Relaxed structures: Pm-3m TiRu(100) on P4/mmm FePt(001)

4 cells of TiRu(100) on 5 of FePt(001), with [001] along [120]; the film is strained by −0.5% and −0.5% in the plane and +0.3% along its normal. The learned potential PET-MAD placed the film on the substrate, for up to three pairs of terminations. DFT then relaxed up to 6 Å on each side of the interface, with the rest of the substrate held and the rest of the film rigid, and the same atoms of each slab alone.

The interface (20 Fe, 20 Pt, 16 Ru and 16 Ti atoms), relaxed in r2SCAN+rVV10:
72
Lattice="2.7272 5.4544 0 -5.4544 2.7272 0 0 0 40.32" pbc="T T F"
Pt -1.364 1.364 7.388
Pt -4.091 4.091 7.388
Pt -1.364 4.091 7.388
Pt 1.364 4.091 7.388
Pt -1.364 6.818 7.388
Fe 0 0 9.243
Fe -2.727 2.727 9.243
Fe 0 2.727 9.243
Fe -2.727 5.454 9.243
Fe 0 5.454 9.243
Pt -1.364 1.364 11.097
Pt -4.091 4.091 11.097
Pt -1.364 4.091 11.097
Pt 1.364 4.091 11.097
Pt -1.364 6.818 11.097
Fe 0 0 12.952
Fe -2.727 2.727 12.952
Fe 0 2.727 12.952
Fe -2.727 5.454 12.952
Fe 0 5.454 12.952
Pt -1.364 1.364 14.807
Pt -4.091 4.091 14.807
Pt -1.364 4.091 14.807
Pt 1.364 4.091 14.807
Pt -1.364 6.818 14.807
Fe -2.718 2.726 16.622
Fe -0.013 0.006 16.664
Fe 0.006 2.715 16.666
Fe -0.01 5.45 16.66
Fe -2.72 5.47 16.668
Pt -1.392 1.375 18.523
Pt -4.056 4.072 18.496
Pt -1.374 4.066 18.509
Pt 1.345 4.1 18.54
Pt -1.344 6.853 18.511
Fe -0.13 0.103 20.319
Fe 0.158 2.548 20.312
Fe -2.629 5.608 20.275
Fe -0.189 5.31 20.374
Fe -2.658 2.755 20.547
Ru -0.566 3.506 22.348
Ru -3.296 4.706 22.343
Ru 0.948 6.207 22.308
Ru -1.809 7.42 22.303
Ti 0.185 1.371 23.69
Ti -2.544 2.73 23.727
Ti 1.549 4.102 23.675
Ti -1.181 5.464 23.697
Ru -0.494 3.417 25.317
Ru -3.226 4.783 25.317
Ru 0.87 6.142 25.309
Ru -1.862 7.505 25.307
Ti 0.185 1.372 26.79
Ti -2.542 2.736 26.796
Ti 1.547 4.099 26.783
Ti -1.179 5.463 26.791
Ru -0.497 3.417 28.354
Ru -3.225 4.781 28.354
Ru 0.866 6.144 28.354
Ru -1.861 7.508 28.354
Ti 0.184 1.373 29.867
Ti -2.543 2.737 29.867
Ti 1.548 4.101 29.867
Ti -1.18 5.464 29.867
Ru -0.497 3.414 31.454
Ru -3.224 4.778 31.454
Ru 0.866 6.141 31.454
Ru -1.861 7.505 31.454
Ti 0.189 1.379 32.883
Ti -2.538 2.742 32.883
Ti 1.553 4.106 32.883
Ti -1.175 5.47 32.883

The strained slab of Pm-3m TiRu(100) alone (16 Ru and 16 Ti atoms), relaxed in r2SCAN+rVV10:
32
Lattice="2.7272 5.4544 0 -5.4544 2.7272 0 0 0 24" pbc="T T F"
Ru -0.512 3.432 6.756
Ru -3.239 4.795 6.756
Ru 0.852 6.159 6.756
Ru -1.876 7.522 6.756
Ti 0.17 1.386 8.041
Ti -2.557 2.75 8.041
Ti 1.534 4.114 8.041
Ti -1.194 5.477 8.041
Ru -0.512 3.432 9.665
Ru -3.239 4.795 9.665
Ru 0.852 6.159 9.665
Ru -1.875 7.522 9.665
Ti 0.17 1.387 11.133
Ti -2.557 2.75 11.133
Ti 1.534 4.114 11.133
Ti -1.193 5.478 11.133
Ru -0.512 3.432 12.694
Ru -3.239 4.795 12.694
Ru 0.852 6.159 12.694
Ru -1.875 7.523 12.694
Ti 0.17 1.388 14.207
Ti -2.558 2.752 14.207
Ti 1.533 4.115 14.207
Ti -1.194 5.479 14.207
Ru -0.512 3.429 15.794
Ru -3.239 4.793 15.794
Ru 0.852 6.156 15.794
Ru -1.875 7.52 15.794
Ti 0.175 1.394 17.223
Ti -2.553 2.757 17.223
Ti 1.538 4.121 17.223
Ti -1.189 5.485 17.223

The interface (20 Fe, 20 Pt, 16 Ru and 16 Ti atoms), relaxed in r2SCAN+rVV10:
72
Lattice="2.7272 5.4544 0 -5.4544 2.7272 0 0 0 40.32" pbc="T T F"
Pt -1.364 1.364 7.408
Pt -4.091 4.091 7.408
Pt -1.364 4.091 7.408
Pt 1.364 4.091 7.408
Pt -1.364 6.818 7.408
Fe 0 0 9.263
Fe -2.727 2.727 9.263
Fe 0 2.727 9.263
Fe -2.727 5.454 9.263
Fe 0 5.454 9.263
Pt -1.364 1.364 11.117
Pt -4.091 4.091 11.117
Pt -1.364 4.091 11.117
Pt 1.364 4.091 11.117
Pt -1.364 6.818 11.117
Fe 0 0 12.972
Fe -2.727 2.727 12.972
Fe 0 2.727 12.972
Fe -2.727 5.454 12.972
Fe 0 5.454 12.972
Pt -1.364 1.364 14.826
Pt -4.091 4.091 14.826
Pt -1.364 4.091 14.826
Pt 1.364 4.091 14.826
Pt -1.364 6.818 14.826
Fe -2.739 2.733 16.681
Fe 0 2.727 16.66
Fe -2.715 5.449 16.681
Fe 2.721 5.443 16.681
Fe 0.007 5.468 16.681
Pt -1.353 1.39 18.528
Pt -4.115 4.101 18.528
Pt -1.338 4.082 18.525
Pt 1.355 4.066 18.526
Pt -1.364 6.819 18.559
Fe -2.794 2.809 20.316
Fe -2.657 5.371 20.317
Fe 2.643 5.386 20.318
Fe 0.081 5.523 20.315
Fe 0.006 2.731 20.547
Ti -1.982 1.817 22.358
Ti -4.534 3.464 22.359
Ti -0.902 4.721 22.36
Ti -3.454 6.366 22.362
Ru 0.01 2.729 23.89
Ru -1.354 6.82 23.936
Ru -2.718 4.093 23.953
Ru 1.374 5.457 23.953
Ti -2.025 2.027 25.456
Ti -4.742 3.421 25.456
Ti -0.691 4.765 25.456
Ti -3.409 6.158 25.457
Ru 0.01 2.729 26.969
Ru -2.717 4.093 26.981
Ru 1.374 5.456 26.981
Ru -1.353 6.82 26.979
Ti -2.035 2.047 28.54
Ti -4.762 3.411 28.54
Ti -0.672 4.775 28.54
Ti -3.399 6.138 28.54
Ru 0.012 2.728 30.005
Ru -2.715 4.092 30.005
Ru 1.376 5.456 30.005
Ru -1.351 6.819 30.005
Ti -2.033 2.045 31.653
Ti -4.761 3.408 31.653
Ti -0.67 4.772 31.653
Ti -3.397 6.136 31.653
Ru 0.012 2.728 32.891
Ru -2.715 4.091 32.891
Ru 1.376 5.455 32.891
Ru -1.351 6.819 32.891

The strained slab of Pm-3m TiRu(100) alone (16 Ru and 16 Ti atoms), relaxed in r2SCAN+rVV10:
32
Lattice="2.7272 5.4544 0 -5.4544 2.7272 0 0 0 24" pbc="T T F"
Ti -2.031 2.052 6.801
Ti -4.758 3.416 6.801
Ti -0.668 4.779 6.801
Ti -3.395 6.143 6.801
Ru 0.014 2.733 8.196
Ru -2.714 4.096 8.196
Ru 1.377 5.46 8.196
Ru -1.35 6.823 8.196
Ti -2.032 2.051 9.812
Ti -4.759 3.414 9.812
Ti -0.668 4.778 9.812
Ti -3.395 6.141 9.812
Ru 0.013 2.733 11.293
Ru -2.714 4.096 11.293
Ru 1.377 5.46 11.293
Ru -1.35 6.823 11.293
Ti -2.033 2.051 12.868
Ti -4.76 3.414 12.868
Ti -0.669 4.778 12.868
Ti -3.396 6.142 12.868
Ru 0.015 2.732 14.333
Ru -2.712 4.095 14.333
Ru 1.379 5.459 14.333
Ru -1.348 6.823 14.333
Ti -2.031 2.048 15.981
Ti -4.758 3.412 15.981
Ti -0.667 4.776 15.981
Ti -3.394 6.139 15.981
Ru 0.015 2.731 17.22
Ru -2.712 4.095 17.22
Ru 1.379 5.458 17.22
Ru -1.348 6.822 17.22

The interface (20 Fe, 20 Pt, 16 Ru and 16 Ti atoms), relaxed in r2SCAN+rVV10:
72
Lattice="2.7272 5.4544 0 -5.4544 2.7272 0 0 0 40.32" pbc="T T F"
Fe 0 0 7.325
Fe -2.727 2.727 7.325
Fe 0 2.727 7.325
Fe -2.727 5.454 7.325
Fe 0 5.454 7.325
Pt -1.364 1.364 9.18
Pt -4.091 4.091 9.18
Pt -1.364 4.091 9.18
Pt 1.364 4.091 9.18
Pt -1.364 6.818 9.18
Fe 0 0 11.034
Fe -2.727 2.727 11.034
Fe 0 2.727 11.034
Fe -2.727 5.454 11.034
Fe 0 5.454 11.034
Pt -1.364 1.364 12.889
Pt -4.091 4.091 12.889
Pt -1.364 4.091 12.889
Pt 1.364 4.091 12.889
Pt -1.364 6.818 12.889
Fe 0 0 14.743
Fe -2.727 2.727 14.743
Fe 0 2.727 14.743
Fe -2.727 5.454 14.743
Fe 0 5.454 14.743
Pt -1.369 1.357 16.627
Pt -4.097 4.096 16.627
Pt -1.364 4.091 16.557
Pt 1.37 4.085 16.627
Pt -1.358 6.824 16.627
Fe 2.725 5.454 18.445
Fe -2.646 2.809 18.459
Fe -0.082 2.808 18.459
Fe -2.646 5.375 18.459
Fe -0.079 5.373 18.459
Pt -1.397 1.333 20.222
Pt -4.123 4.124 20.222
Pt 1.394 4.059 20.223
Pt -1.331 6.85 20.223
Pt -1.365 4.091 20.755
Ti -0.29 2.141 22.336
Ti -3.317 3.017 22.337
Ti 0.586 5.169 22.335
Ti -2.442 6.045 22.336
Ru -1.365 4.093 23.889
Ru -0.002 0.002 23.951
Ru -2.729 1.366 24.025
Ru 1.362 2.729 24.026
Ti -0.66 2.059 25.502
Ti -3.399 3.388 25.502
Ti 0.669 4.799 25.501
Ti -2.071 6.128 25.501
Ru -0.002 0.003 27.025
Ru -2.729 1.366 27.039
Ru 1.362 2.73 27.039
Ru -1.365 4.093 27.01
Ti -0.684 2.048 28.591
Ti -3.411 3.412 28.591
Ti 0.68 4.776 28.591
Ti -2.047 6.139 28.591
Ru 0 0.002 30.056
Ru -2.727 1.366 30.056
Ru 1.364 2.729 30.056
Ru -1.363 4.093 30.056
Ti -0.682 2.046 31.704
Ti -3.409 3.409 31.704
Ti 0.682 4.773 31.704
Ti -2.046 6.136 31.704
Ru 0 0.002 32.943
Ru -2.727 1.365 32.943
Ru 1.364 2.729 32.943
Ru -1.363 4.092 32.943
